Relaxed structures from a DFT study of O on C's site in TiC (Fm-3m)

They can include metastable forms and reference structures, such as a clean host or a free molecule. Learned potentials proposed many of the starting structures, and made any amorphous part.

A periodic cell (C63OTi64), relaxed in PBEsol:
128
Lattice="0 8.5862 8.5862 8.5862 0 8.5862 8.5862 8.5862 0" pbc="T T T"
O 2.146 2.146 2.145
C 4.285 4.284 2.145
C 6.439 6.439 2.145
C 8.594 8.593 2.145
C 4.285 2.146 4.284
Ti -0.001 4.292 4.292
C 2.146 4.284 4.284
Ti 4.293 4.292 4.292
C 6.439 4.292 4.291
Ti 8.585 4.293 4.292
C 4.292 6.439 4.291
Ti 6.439 6.439 4.292
C 8.586 6.439 4.291
Ti 4.293 8.585 4.292
C 6.439 8.586 4.291
Ti 8.585 8.585 4.292
C 10.732 8.593 4.284
C 8.594 10.732 4.284
Ti 10.732 10.732 4.329
C 6.439 2.146 6.438
C 4.292 4.292 6.438
Ti 6.439 4.293 6.438
C 8.586 4.292 6.438
Ti -0.001 6.439 6.438
C 2.146 6.439 6.438
Ti 4.293 6.439 6.438
C 6.439 6.439 6.438
Ti 8.585 6.439 6.438
C 10.732 6.439 6.438
C 4.292 8.586 6.438
Ti 6.439 8.585 6.438
C 8.586 8.586 6.438
Ti 10.732 8.583 6.443
C 12.878 8.586 6.438
C 6.439 10.732 6.438
Ti 8.584 10.732 6.443
C 10.732 10.732 6.428
Ti 12.881 10.732 6.443
Ti 6.439 12.879 6.438
C 8.586 12.878 6.438
Ti 10.732 12.88 6.443
C 8.594 2.146 8.593
Ti 4.293 4.293 8.584
C 6.439 4.292 8.585
Ti 8.585 4.292 8.585
C 10.732 4.284 8.593
C 4.292 6.439 8.585
Ti 6.439 6.439 8.584
C 8.586 6.439 8.585
Ti 10.732 6.443 8.583
C 12.878 6.439 8.585
Ti -0.001 8.585 8.585
C 2.146 8.593 8.593
Ti 4.293 8.585 8.585
C 6.439 8.586 8.585
Ti 8.585 8.585 8.584
C 10.732 8.584 8.584
Ti 12.879 8.585 8.584
C 15.025 8.586 8.585
C 4.285 10.732 8.593
Ti 6.444 10.732 8.583
C 8.585 10.732 8.584
Ti 10.732 10.732 8.588
C 12.88 10.732 8.584
Ti 15.021 10.732 8.583
Ti 4.293 12.879 8.585
C 6.439 12.878 8.585
Ti 8.585 12.879 8.584
C 10.732 12.879 8.584
Ti 6.439 15.025 8.584
C 8.586 15.025 8.585
Ti 10.732 15.02 8.583
C 8.594 4.284 10.731
Ti 10.732 4.329 10.732
C 6.439 6.439 10.731
Ti 8.584 6.443 10.731
C 10.732 6.428 10.731
Ti 12.881 6.443 10.731
C 4.285 8.593 10.731
Ti 6.444 8.583 10.731
C 8.585 8.584 10.731
Ti 10.732 8.588 10.731
C 12.88 8.584 10.731
Ti 15.021 8.583 10.731
Ti 4.33 10.732 10.731
C 6.429 10.732 10.731
Ti 8.589 10.732 10.731
C 10.732 10.732 10.731
Ti 12.876 10.732 10.731
C 15.036 10.732 10.731
Ti 17.135 10.732 10.731
Ti 6.444 12.88 10.731
C 8.585 12.879 10.731
Ti 10.732 12.875 10.731
C 12.88 12.879 10.731
Ti 15.021 12.88 10.731
Ti 8.584 15.02 10.731
C 10.732 15.035 10.731
Ti 12.881 15.02 10.731
Ti 10.732 17.134 10.731
Ti 6.439 6.439 12.878
C 8.586 6.438 12.878
Ti 10.732 6.443 12.88
Ti 4.293 8.585 12.878
C 6.439 8.586 12.878
Ti 8.585 8.585 12.879
C 10.732 8.584 12.879
Ti 6.444 10.732 12.88
C 8.585 10.732 12.879
Ti 10.732 10.732 12.875
C 12.88 10.732 12.879
Ti 15.021 10.732 12.88
C 10.732 12.879 12.879
Ti 12.879 12.879 12.879
C 15.025 12.878 12.878
Ti 10.732 15.02 12.88
C 12.878 15.025 12.878
Ti 6.439 8.585 15.025
C 8.586 8.586 15.025
Ti 10.732 8.583 15.02
Ti 8.584 10.732 15.02
C 10.732 10.732 15.035
Ti 12.881 10.732 15.02
Ti 10.732 12.88 15.02
C 12.878 12.878 15.025
Ti 12.879 15.025 15.025
C 15.025 15.025 15.025
Ti 10.732 10.732 17.134
